Relaxed structures from a DFT study of CHCOH adsorbed on Ru(10-15)

They can include metastable forms and reference structures, such as a clean host or a free molecule. Learned potentials proposed many of the starting structures, and made any amorphous part.

A slab (C2H2ORu80), relaxed in rev-vdW-DF2 with the first 40 atoms held:
85
Lattice="12.5651 0 0 -1.1695 10.7792 0 0 0 22.5" pbc="T T F"
Ru 6.883 0.747 6
Ru 6.591 3.442 6
Ru 6.299 6.136 6
Ru 6.006 8.831 6
Ru 0.308 0.034 6.134
Ru 0.016 2.728 6.134
Ru -0.276 5.423 6.134
Ru -0.569 8.118 6.134
Ru 4.544 1.856 6.804
Ru 4.252 4.551 6.804
Ru 3.96 7.246 6.804
Ru 3.667 9.941 6.804
Ru 10.535 1.143 6.937
Ru 10.242 3.838 6.937
Ru 9.95 6.533 6.937
Ru 9.657 9.227 6.937
Ru 2.498 0.271 7.607
Ru 2.205 2.966 7.607
Ru 1.913 5.661 7.607
Ru 1.621 8.355 7.607
Ru 8.196 2.252 7.741
Ru 7.903 4.947 7.741
Ru 7.611 7.642 7.741
Ru 7.318 10.337 7.741
Ru 0.159 1.381 8.411
Ru -0.134 4.075 8.411
Ru -0.426 6.77 8.411
Ru -0.718 9.465 8.411
Ru 6.149 0.667 8.544
Ru 5.857 3.362 8.544
Ru 5.564 6.057 8.544
Ru 5.272 8.752 8.544
Ru 10.385 2.49 9.214
Ru 10.092 5.185 9.214
Ru 9.8 7.88 9.214
Ru 9.508 10.574 9.214
Ru 3.81 1.777 9.348
Ru 3.518 4.471 9.348
Ru 3.225 7.166 9.348
Ru 2.933 9.861 9.348
Ru 8.358 0.91 10.016
Ru 8.059 3.589 10.02
Ru 7.761 6.297 10.014
Ru 7.471 8.992 10.011
Ru 1.763 0.196 10.114
Ru 1.475 2.883 10.116
Ru 1.178 5.59 10.11
Ru 0.891 8.279 10.112
Ru 5.997 2.018 10.788
Ru 5.707 4.71 10.8
Ru 5.42 7.403 10.793
Ru 5.117 10.096 10.798
Ru 11.97 1.303 10.946
Ru 11.669 3.994 10.944
Ru 11.387 6.685 10.946
Ru 11.087 9.378 10.941
Ru 3.923 0.421 11.64
Ru 3.631 3.122 11.644
Ru 3.338 5.814 11.644
Ru 3.049 8.515 11.636
Ru 9.327 5.114 11.73
Ru 9.041 7.8 11.737
Ru 8.747 10.479 11.749
Ru 9.608 2.399 11.858
Ru 1.596 1.527 12.336
Ru 1.296 4.244 12.312
Ru 1.029 6.957 12.318
Ru 0.688 9.619 12.326
Ru 7.514 0.79 12.466
Ru 7.225 3.529 12.477
Ru 6.956 6.213 12.47
Ru 6.667 8.907 12.474
Ru 11.946 2.668 13.117
Ru 11.608 5.314 13.112
Ru 11.318 8.04 13.084
Ru 11.025 10.721 13.084
Ru 5.301 1.936 13.225
Ru 5.009 4.638 13.232
Ru 4.729 7.329 13.229
Ru 4.429 10.018 13.234
C 9.824 2.872 13.869
C 10.572 4.01 14.253
H 8.924 1.312 14.528
O 9.268 2.162 14.891
H 10.614 4.236 15.336

A slab (C2H2ORu80), relaxed in rev-vdW-DF2 with the first 40 atoms held:
85
Lattice="12.5651 0 0 -1.1695 10.7792 0 0 0 22.5" pbc="T T F"
Ru 6.883 0.747 6
Ru 6.591 3.442 6
Ru 6.299 6.136 6
Ru 6.006 8.831 6
Ru 0.308 0.034 6.134
Ru 0.016 2.728 6.134
Ru -0.276 5.423 6.134
Ru -0.569 8.118 6.134
Ru 4.544 1.856 6.804
Ru 4.252 4.551 6.804
Ru 3.96 7.246 6.804
Ru 3.667 9.941 6.804
Ru 10.535 1.143 6.937
Ru 10.242 3.838 6.937
Ru 9.95 6.533 6.937
Ru 9.657 9.227 6.937
Ru 2.498 0.271 7.607
Ru 2.205 2.966 7.607
Ru 1.913 5.661 7.607
Ru 1.621 8.355 7.607
Ru 8.196 2.252 7.741
Ru 7.903 4.947 7.741
Ru 7.611 7.642 7.741
Ru 7.318 10.337 7.741
Ru 0.159 1.381 8.411
Ru -0.134 4.075 8.411
Ru -0.426 6.77 8.411
Ru -0.718 9.465 8.411
Ru 6.149 0.667 8.544
Ru 5.857 3.362 8.544
Ru 5.564 6.057 8.544
Ru 5.272 8.752 8.544
Ru 10.385 2.49 9.214
Ru 10.092 5.185 9.214
Ru 9.8 7.88 9.214
Ru 9.508 10.574 9.214
Ru 3.81 1.777 9.348
Ru 3.518 4.471 9.348
Ru 3.225 7.166 9.348
Ru 2.933 9.861 9.348
Ru 8.337 0.905 9.985
Ru 8.052 3.598 10.008
Ru 7.767 6.296 10.01
Ru 7.466 8.992 10.008
Ru 1.77 0.187 10.118
Ru 1.477 2.892 10.116
Ru 1.18 5.582 10.111
Ru 0.891 8.274 10.112
Ru 5.997 2.014 10.807
Ru 5.707 4.716 10.794
Ru 5.415 7.399 10.797
Ru 5.12 10.1 10.806
Ru 11.976 1.299 10.948
Ru 11.677 3.984 10.946
Ru 11.381 6.688 10.94
Ru 11.089 9.392 10.946
Ru 3.927 0.427 11.638
Ru 3.641 3.117 11.648
Ru 3.343 5.818 11.639
Ru 3.054 8.511 11.645
Ru 9.335 5.095 11.741
Ru 9.041 7.805 11.739
Ru 9.636 2.436 11.761
Ru 8.764 10.467 11.763
Ru 1.593 1.538 12.322
Ru 1.314 4.254 12.329
Ru 0.986 6.923 12.322
Ru 0.732 9.596 12.33
Ru 7.535 0.82 12.527
Ru 7.23 3.544 12.473
Ru 6.97 6.21 12.472
Ru 6.65 8.871 12.475
Ru 12.216 0.001 13.116
Ru 11.931 2.618 13.117
Ru 11.612 5.355 13.086
Ru 11.32 8.038 13.086
Ru 5.296 1.949 13.236
Ru 5.017 4.636 13.23
Ru 4.728 7.328 13.234
Ru 4.419 10.013 13.235
C 9.55 1.038 13.363
H 8.638 0.94 14.101
C 10.756 1.165 14.143
O 10.604 1.145 15.508
H 11.484 1.234 15.92

A slab (C2H2ORu80), relaxed in rev-vdW-DF2 with the first 40 atoms held:
85
Lattice="12.5651 0 0 -1.1695 10.7792 0 0 0 22.5" pbc="T T F"
Ru 6.883 0.747 6
Ru 6.591 3.442 6
Ru 6.299 6.136 6
Ru 6.006 8.831 6
Ru 0.308 0.034 6.134
Ru 0.016 2.728 6.134
Ru -0.276 5.423 6.134
Ru -0.569 8.118 6.134
Ru 4.544 1.856 6.804
Ru 4.252 4.551 6.804
Ru 3.96 7.246 6.804
Ru 3.667 9.941 6.804
Ru 10.535 1.143 6.937
Ru 10.242 3.838 6.937
Ru 9.95 6.533 6.937
Ru 9.657 9.227 6.937
Ru 2.498 0.271 7.607
Ru 2.205 2.966 7.607
Ru 1.913 5.661 7.607
Ru 1.621 8.355 7.607
Ru 8.196 2.252 7.741
Ru 7.903 4.947 7.741
Ru 7.611 7.642 7.741
Ru 7.318 10.337 7.741
Ru 0.159 1.381 8.411
Ru -0.134 4.075 8.411
Ru -0.426 6.77 8.411
Ru -0.718 9.465 8.411
Ru 6.149 0.667 8.544
Ru 5.857 3.362 8.544
Ru 5.564 6.057 8.544
Ru 5.272 8.752 8.544
Ru 10.385 2.49 9.214
Ru 10.092 5.185 9.214
Ru 9.8 7.88 9.214
Ru 9.508 10.574 9.214
Ru 3.81 1.777 9.348
Ru 3.518 4.471 9.348
Ru 3.225 7.166 9.348
Ru 2.933 9.861 9.348
Ru 8.353 0.907 10.018
Ru 8.056 3.6 10.011
Ru 7.764 6.294 10.013
Ru 7.473 8.99 10.018
Ru 1.765 0.193 10.122
Ru 1.472 2.886 10.109
Ru 1.182 5.579 10.11
Ru 0.887 8.272 10.122
Ru 6 2.015 10.799
Ru 5.706 4.71 10.801
Ru 5.412 7.406 10.799
Ru 5.121 10.101 10.8
Ru 11.973 1.295 10.947
Ru 11.671 3.991 10.937
Ru 11.385 6.692 10.945
Ru 11.088 9.385 10.942
Ru 3.921 0.425 11.649
Ru 3.637 3.124 11.634
Ru 3.339 5.812 11.64
Ru 3.04 8.515 11.646
Ru 9.625 2.42 11.742
Ru 9.332 5.092 11.745
Ru 9.019 7.782 11.807
Ru 8.725 10.492 11.814
Ru 1.615 1.565 12.328
Ru 1.278 4.226 12.321
Ru 1.033 6.9 12.33
Ru 0.7 9.621 12.339
Ru 7.527 0.832 12.476
Ru 7.253 3.516 12.475
Ru 6.938 6.192 12.474
Ru 6.641 8.906 12.478
Ru 11.91 2.67 13.088
Ru 11.618 5.335 13.085
Ru 11.302 8.046 13.081
Ru 11.004 10.732 13.08
Ru 5.306 1.943 13.233
Ru 5.014 4.631 13.235
Ru 4.71 7.322 13.231
Ru 4.418 10.028 13.232
C 9.355 8.476 13.82
C 9.238 9.906 13.834
H 8.995 6.835 14.733
H 8.788 10.384 14.72
O 8.935 7.794 14.933

A slab (C2H2ORu80), relaxed in rev-vdW-DF2 with the first 40 atoms held:
85
Lattice="12.5651 0 0 -1.1695 10.7792 0 0 0 22.5" pbc="T T F"
Ru 6.883 0.747 6
Ru 6.591 3.442 6
Ru 6.299 6.136 6
Ru 6.006 8.831 6
Ru 0.308 0.034 6.134
Ru 0.016 2.728 6.134
Ru -0.276 5.423 6.134
Ru -0.569 8.118 6.134
Ru 4.544 1.856 6.804
Ru 4.252 4.551 6.804
Ru 3.96 7.246 6.804
Ru 3.667 9.941 6.804
Ru 10.535 1.143 6.937
Ru 10.242 3.838 6.937
Ru 9.95 6.533 6.937
Ru 9.657 9.227 6.937
Ru 2.498 0.271 7.607
Ru 2.205 2.966 7.607
Ru 1.913 5.661 7.607
Ru 1.621 8.355 7.607
Ru 8.196 2.252 7.741
Ru 7.903 4.947 7.741
Ru 7.611 7.642 7.741
Ru 7.318 10.337 7.741
Ru 0.159 1.381 8.411
Ru -0.134 4.075 8.411
Ru -0.426 6.77 8.411
Ru -0.718 9.465 8.411
Ru 6.149 0.667 8.544
Ru 5.857 3.362 8.544
Ru 5.564 6.057 8.544
Ru 5.272 8.752 8.544
Ru 10.385 2.49 9.214
Ru 10.092 5.185 9.214
Ru 9.8 7.88 9.214
Ru 9.508 10.574 9.214
Ru 3.81 1.777 9.348
Ru 3.518 4.471 9.348
Ru 3.225 7.166 9.348
Ru 2.933 9.861 9.348
Ru 8.35 0.907 10.013
Ru 8.06 3.603 10.009
Ru 7.765 6.292 10.011
Ru 7.474 8.984 10.017
Ru 1.768 0.194 10.11
Ru 1.47 2.889 10.112
Ru 1.184 5.575 10.108
Ru 0.89 8.284 10.107
Ru 6 2.011 10.799
Ru 5.702 4.702 10.793
Ru 5.404 7.415 10.796
Ru 5.129 10.102 10.793
Ru 11.964 1.3 10.941
Ru 11.671 4.004 10.949
Ru 11.389 6.691 10.949
Ru 11.095 9.382 10.945
Ru 3.931 0.436 11.633
Ru 3.633 3.117 11.638
Ru 3.34 5.815 11.632
Ru 3.049 8.509 11.642
Ru 9.625 2.409 11.747
Ru 8.75 10.49 11.738
Ru 9.328 5.108 11.827
Ru 9.053 7.8 11.791
Ru 1.566 1.535 12.322
Ru 1.306 4.223 12.332
Ru 1.026 6.922 12.302
Ru 0.74 9.657 12.322
Ru 7.551 0.817 12.476
Ru 7.231 3.48 12.471
Ru 6.902 6.207 12.487
Ru 6.65 8.921 12.475
Ru 11.909 2.651 13.085
Ru 11.669 5.387 13.137
Ru 11.402 8.036 13.108
Ru 11.029 10.744 13.084
Ru 5.309 1.937 13.232
Ru 4.979 4.615 13.226
Ru 4.694 7.341 13.23
Ru 4.431 10.025 13.226
C 9.244 6.186 13.583
C 10.379 6.689 14.254
O 8.057 6.007 14.375
H 7.981 6.754 15.012
H 10.343 6.798 15.352

A slab (C2H2ORu80), relaxed in rev-vdW-DF2 with the first 40 atoms held:
85
Lattice="12.5651 0 0 -1.1695 10.7792 0 0 0 22.5" pbc="T T F"
Ru 6.883 0.747 6
Ru 6.591 3.442 6
Ru 6.299 6.136 6
Ru 6.006 8.831 6
Ru 0.308 0.034 6.134
Ru 0.016 2.728 6.134
Ru -0.276 5.423 6.134
Ru -0.569 8.118 6.134
Ru 4.544 1.856 6.804
Ru 4.252 4.551 6.804
Ru 3.96 7.246 6.804
Ru 3.667 9.941 6.804
Ru 10.535 1.143 6.937
Ru 10.242 3.838 6.937
Ru 9.95 6.533 6.937
Ru 9.657 9.227 6.937
Ru 2.498 0.271 7.607
Ru 2.205 2.966 7.607
Ru 1.913 5.661 7.607
Ru 1.621 8.355 7.607
Ru 8.196 2.252 7.741
Ru 7.903 4.947 7.741
Ru 7.611 7.642 7.741
Ru 7.318 10.337 7.741
Ru 0.159 1.381 8.411
Ru -0.134 4.075 8.411
Ru -0.426 6.77 8.411
Ru -0.718 9.465 8.411
Ru 6.149 0.667 8.544
Ru 5.857 3.362 8.544
Ru 5.564 6.057 8.544
Ru 5.272 8.752 8.544
Ru 10.385 2.49 9.214
Ru 10.092 5.185 9.214
Ru 9.8 7.88 9.214
Ru 9.508 10.574 9.214
Ru 3.81 1.777 9.348
Ru 3.518 4.471 9.348
Ru 3.225 7.166 9.348
Ru 2.933 9.861 9.348
Ru 8.35 0.905 9.999
Ru 8.058 3.602 9.999
Ru 7.763 6.294 10.005
Ru 7.469 8.989 10.002
Ru 1.774 0.193 10.113
Ru 1.483 2.886 10.109
Ru 1.182 5.584 10.103
Ru 0.892 8.271 10.105
Ru 5.995 2.014 10.795
Ru 5.698 4.713 10.805
Ru 5.41 7.404 10.813
Ru 5.114 10.096 10.803
Ru 11.966 1.299 10.928
Ru 11.666 3.996 10.925
Ru 11.378 6.688 10.926
Ru 11.087 9.38 10.928
Ru 3.929 0.428 11.657
Ru 9.633 2.406 11.735
Ru 3.637 3.123 11.664
Ru 9.344 5.097 11.74
Ru 3.35 5.793 11.73
Ru 9.044 7.797 11.741
Ru 3.058 8.523 11.706
Ru 8.751 10.496 11.74
Ru 1.583 1.538 12.318
Ru 1.247 4.184 12.31
Ru 0.664 9.645 12.319
Ru 0.996 6.944 12.388
Ru 7.555 0.815 12.461
Ru 7.265 3.519 12.459
Ru 6.998 6.206 12.467
Ru 6.706 8.92 12.465
Ru 11.881 2.654 13.077
Ru 11.573 5.334 13.076
Ru 11.274 8.05 13.077
Ru 11.003 10.74 13.072
Ru 5.339 1.939 13.234
Ru 5.119 4.602 13.265
Ru 4.787 7.345 13.27
Ru 4.508 10.065 13.261
C 2.772 6.393 13.661
C 2.618 7.829 13.662
H 2.573 4.731 14.63
H 2.331 8.375 14.57
O 2.614 5.692 14.838
